Relaxed structures from a DFT study of interstitial F in amorphous In-Ga oxide (In:Ga = 1:2)

They can include metastable forms and reference structures, such as a clean host or a free molecule. Learned potentials proposed many of the starting structures, and made any amorphous part.

A periodic cell (FGa48In24O108, charge -1), relaxed in r2SCAN:
181
Lattice="13.1812 0 0 0 13.1812 0 0 0 13.1812" pbc="T T T"
O 5.882 10.758 0.032
O 8.028 8.611 0.198
In 1.251 8.672 0.217
In 3.712 10.843 0.217
Ga 8.203 0.599 0.262
O 2.877 4.494 0.447
O 1.566 1.899 0.479
O 7.851 5.287 0.674
Ga 9.679 8.78 0.912
O 8.522 12.101 0.928
Ga 4.835 0.6 1.023
In 11.78 6.562 1.024
O 5.271 7.309 0.961
O 8.665 2.185 1.079
In 6.901 3.429 1.124
O 3.269 12.758 1.074
O 1.678 10.537 1.404
Ga 10.48 11.815 1.423
Ga 6.883 11.365 1.491
In 7.283 7.099 1.596
Ga 0.739 12.103 1.644
O 4.723 2.338 1.665
In 10.699 2.202 1.881
O 9.521 7.251 1.944
O 12.288 11.318 2.01
O 2.213 8.026 2.081
Ga 2.428 4.809 2.193
O 12.584 8.083 2.192
O 10.072 10.083 2.161
Ga 1.233 2.009 2.268
O 12.726 2.809 2.334
O 4.19 10.075 2.274
O 5.713 12.604 2.313
O 0.684 5.555 2.404
O 10.446 0.161 2.468
O 11.09 5.123 2.513
O 7.266 10.012 2.587
In 4.337 7.758 2.796
O 1.074 0.275 2.897
Ga 12.12 9.755 2.986
O 2.362 3.178 3.132
Ga 2.381 9.911 3.123
O 6.576 3.554 3.157
Ga 12.637 4.413 3.239
Ga 0.892 7.441 3.229
O 3.542 5.774 3.275
O 6.308 7.447 3.398
Ga 4.659 11.477 3.405
Ga 9.936 6.25 3.476
In 4.661 2.713 3.685
Ga 8.707 10.108 3.658
O 10.221 2.376 3.928
O 0.664 9.519 3.892
O 2.892 11.623 4.032
Ga 9.6 0.373 4.144
O 8.332 5.672 4.062
O 7.906 1.122 4.166
O 3.385 8.843 4.378
In 8.141 3.406 4.472
O 8.779 8.486 4.573
O 11.238 9.965 4.574
O 8.861 11.716 4.551
Ga 1.721 12.933 4.591
O 11.011 6.996 4.724
Ga 7.375 7.105 4.831
O 5.87 11.463 4.781
Ga 6.69 0.007 4.903
O 5.031 0.921 4.854
O 1.175 6.717 4.876
O 12.421 4.373 5.057
In 2.958 5.453 5.287
O 4.243 3.765 5.373
O 0.286 12.195 5.432
O 12.663 1.758 5.63
Ga 11.194 2.978 5.555
F 6.097 5.702 5.604
Ga 10.435 8.59 5.614
O 2.362 1.092 5.68
O 9.623 4.001 5.816
O 10.341 0.268 5.889
In 12.58 6.33 5.92
In 13.035 10.162 5.871
Ga 3.143 8.707 6.165
Ga 12.154 0 6.3
O 7.212 3.132 6.438
Ga 4.01 0.82 6.495
O 3.736 6.972 6.494
O 6.909 7.785 6.541
O 12.115 8.4 6.55
Ga 5.465 3.635 6.749
O 1.824 4.431 6.711
In 9.311 11.727 6.722
O 7.239 12.778 6.698
In 1.049 2.481 6.813
O 1.644 9.541 6.814
In 5.663 11.092 6.804
O 9.466 9.618 6.918
O 11.632 11.378 7.134
Ga 5.456 6.724 7.215
O 4.482 9.453 7.233
Ga 8.891 3.403 7.415
O 4.965 2.011 7.503
O 4.308 12.477 7.496
O 10.872 2.854 7.569
Ga 8.041 8.76 7.674
O 5.147 4.994 7.926
O 13.166 6.408 7.901
O 10.405 7.088 7.942
O 12.28 0.643 8.062
O 7.218 10.412 8.091
In 6.768 1.11 8.207
O 8.771 1.707 8.257
Ga 1.202 5.124 8.323
O 2.041 1.553 8.438
Ga 12.033 7.859 8.42
Ga 10.48 1.054 8.581
O 0.238 3.554 8.603
O 8.48 4.665 8.725
Ga 1.451 9.88 8.656
O 12.819 9.597 8.885
O 1.771 11.695 8.896
O 5.286 7.378 9.034
Ga 11.588 11.081 8.993
O 9.945 12.397 8.955
Ga 11.683 3.54 9.059
O 8.098 7.675 9.099
Ga 4.345 8.966 9.068
Ga 9.502 6.211 9.252
In 0.641 0.193 9.35
O 2.632 8.888 9.551
O 2.261 5.628 9.659
Ga 6.763 11.173 9.723
In 3.668 12.121 9.656
O 6.562 2.554 9.792
O 10.945 4.983 9.835
O 6.652 12.965 9.845
In 4.352 5.329 9.853
O 5.034 10.526 9.851
O 4.168 0.903 9.984
Ga 2.819 2.121 10.035
O 11.113 2.049 10.152
Ga 7.517 4.012 10.202
O 11.968 7.566 10.317
Ga 6.947 7.069 10.371
O 10.633 10.163 10.377
O 12.415 12.193 10.372
O 6.329 5.357 10.584
O 3.395 3.589 10.998
O 1.388 1.264 11.068
O 8.742 6.395 11.051
O 7.879 10.65 11.084
In 9.596 11.89 11.077
In 5.776 1.342 11.262
In 12.151 5.789 11.294
Ga 11.653 8.997 11.386
O 6.022 8.255 11.49
Ga 10 2.221 11.63
O 8.774 3.605 11.584
O 0.287 4.203 11.554
O 3.825 6.298 11.662
O 3.003 11.97 11.701
O 9.034 0.64 11.767
In 2.002 5.371 11.835
O 13.159 9.838 12.128
Ga 12.665 11.617 12.111
Ga 6.968 9.612 12.299
In 0.043 2.337 12.358
Ga 9.053 5.275 12.462
Ga 4.528 7.682 12.531
Ga 2.364 0.308 12.637
O 3.954 1.386 12.557
O 5.839 3.32 12.551
O 3.212 8.95 12.69
O 10.852 5.312 12.85
O 0.436 6.759 12.765
O 10.908 11.734 12.78
Ga 4.032 3.212 12.931
O 11.27 2.171 12.997
O 10.997 8.275 12.962
O 6.407 0.531 13.102
O 0.523 12.759 13.101

A periodic cell (FGa48In24O108, charge -1), relaxed in HSE06:
181
Lattice="13.1812 0 0 0 13.1812 0 0 0 13.1812" pbc="T T T"
O 5.886 10.751 0.027
Ga 8.194 0.594 0.248
O 8.025 8.623 0.202
In 1.28 8.681 0.2
In 3.722 10.853 0.222
O 2.881 4.494 0.444
O 1.538 1.884 0.495
O 7.85 5.294 0.66
Ga 9.674 8.771 0.924
O 8.514 12.105 0.921
Ga 4.834 0.61 1.027
In 11.819 6.575 1.009
O 5.26 7.309 0.956
O 8.671 2.175 1.065
In 6.928 3.434 1.118
O 3.279 12.759 1.067
O 1.683 10.537 1.408
Ga 10.476 11.804 1.42
Ga 6.879 11.369 1.482
In 7.27 7.103 1.575
O 4.728 2.333 1.684
Ga 0.735 12.095 1.651
In 10.702 2.167 1.876
O 9.467 7.265 1.963
O 12.285 11.309 2.011
O 2.208 8.032 2.07
Ga 2.427 4.795 2.193
O 12.567 8.067 2.232
O 10.059 10.086 2.158
Ga 1.217 2.002 2.283
O 12.71 2.809 2.339
O 4.19 10.078 2.275
O 5.707 12.599 2.303
O 0.69 5.546 2.395
O 10.44 0.148 2.464
O 11.107 5.183 2.503
O 7.253 10.037 2.599
In 4.335 7.752 2.793
O 1.074 0.265 2.908
Ga 12.135 9.753 2.995
O 2.354 3.17 3.123
O 6.606 3.536 3.143
Ga 2.385 9.912 3.12
Ga 12.624 4.423 3.226
Ga 0.902 7.429 3.215
O 3.521 5.781 3.276
O 6.308 7.439 3.377
Ga 4.667 11.474 3.404
Ga 9.931 6.273 3.476
In 4.698 2.709 3.688
Ga 8.7 10.112 3.653
O 10.235 2.369 3.914
O 0.671 9.533 3.894
O 2.901 11.625 4.029
Ga 9.606 0.373 4.144
O 8.344 5.674 4.088
O 7.918 1.12 4.192
O 3.38 8.832 4.366
In 8.146 3.416 4.477
O 8.771 8.5 4.575
O 11.246 9.96 4.575
O 8.875 11.713 4.551
Ga 1.726 12.924 4.604
O 10.977 6.993 4.76
Ga 7.372 7.113 4.816
O 5.863 11.478 4.792
Ga 6.704 0.007 4.927
O 5.052 0.931 4.861
O 1.165 6.708 4.862
O 12.406 4.386 5.041
In 2.96 5.449 5.285
O 4.25 3.761 5.359
Ga 11.206 2.975 5.548
O 0.292 12.196 5.454
F 6.063 5.723 5.584
Ga 10.428 8.6 5.619
O 2.373 1.072 5.705
O 12.678 1.768 5.663
O 9.63 3.97 5.812
O 10.362 0.254 5.875
In 12.576 6.346 5.902
In 13.028 10.164 5.869
Ga 3.133 8.711 6.152
Ga 12.163 0.005 6.315
O 7.211 3.178 6.421
Ga 4.033 0.812 6.493
O 3.719 6.975 6.481
O 6.901 7.778 6.529
O 12.109 8.409 6.552
Ga 5.461 3.633 6.749
O 1.836 4.424 6.709
In 9.338 11.722 6.698
O 7.253 12.758 6.709
In 1.068 2.483 6.827
O 1.641 9.558 6.803
In 5.659 11.089 6.803
O 9.44 9.623 6.913
O 11.621 11.375 7.141
Ga 5.44 6.726 7.199
O 4.472 9.457 7.214
Ga 8.887 3.388 7.407
O 5 1.998 7.497
O 4.328 12.479 7.503
O 10.863 2.838 7.571
Ga 8.021 8.753 7.667
O 5.121 4.997 7.912
O 13.171 6.417 7.872
O 10.411 7.108 7.977
O 12.276 0.624 8.08
O 7.177 10.384 8.098
In 6.776 1.083 8.228
O 8.764 1.683 8.218
Ga 1.195 5.131 8.309
Ga 12.046 7.86 8.424
O 2.017 1.572 8.469
Ga 10.474 1.049 8.589
O 0.219 3.574 8.584
Ga 1.45 9.896 8.645
O 8.497 4.64 8.732
O 12.822 9.603 8.877
O 1.785 11.706 8.91
Ga 11.669 3.538 9.049
O 5.269 7.38 9.018
Ga 4.336 8.972 9.046
Ga 11.59 11.083 9.003
O 9.952 12.395 8.979
O 8.079 7.65 9.078
Ga 9.497 6.201 9.247
In 0.644 0.192 9.359
O 2.626 8.891 9.524
O 2.251 5.607 9.657
Ga 6.75 11.161 9.722
In 3.674 12.125 9.67
O 6.6 2.521 9.819
O 10.958 4.989 9.83
In 4.338 5.346 9.837
O 5.018 10.523 9.845
O 6.62 12.948 9.848
O 4.153 0.907 9.998
Ga 2.807 2.123 10.061
O 11.091 2.058 10.146
Ga 7.52 4.006 10.206
O 12.016 7.568 10.33
Ga 6.939 7.056 10.358
O 10.652 10.164 10.398
O 12.437 12.181 10.375
O 6.316 5.346 10.55
O 3.4 3.596 10.998
O 8.728 6.382 11.037
O 1.372 1.269 11.082
O 7.876 10.653 11.078
In 9.599 11.879 11.082
In 5.757 1.341 11.267
In 12.154 5.787 11.287
Ga 11.662 8.988 11.4
O 6.034 8.244 11.489
Ga 9.999 2.217 11.636
O 8.785 3.61 11.586
O 0.291 4.219 11.58
O 3.812 6.315 11.646
O 3.02 11.982 11.711
O 9.048 0.63 11.77
In 2.009 5.372 11.834
Ga 12.665 11.612 12.115
O 13.157 9.834 12.15
Ga 6.971 9.61 12.292
In 0.05 2.356 12.37
Ga 9.06 5.282 12.456
Ga 4.53 7.685 12.522
Ga 2.361 0.307 12.649
O 3.942 1.405 12.567
O 5.845 3.317 12.572
O 3.229 8.966 12.688
O 10.857 5.351 12.841
O 0.45 6.774 12.773
O 10.909 11.739 12.78
Ga 4.041 3.225 12.929
O 11.279 2.181 12.995
O 10.996 8.277 12.978
O 6.398 0.536 13.093
O 0.532 12.737 13.107
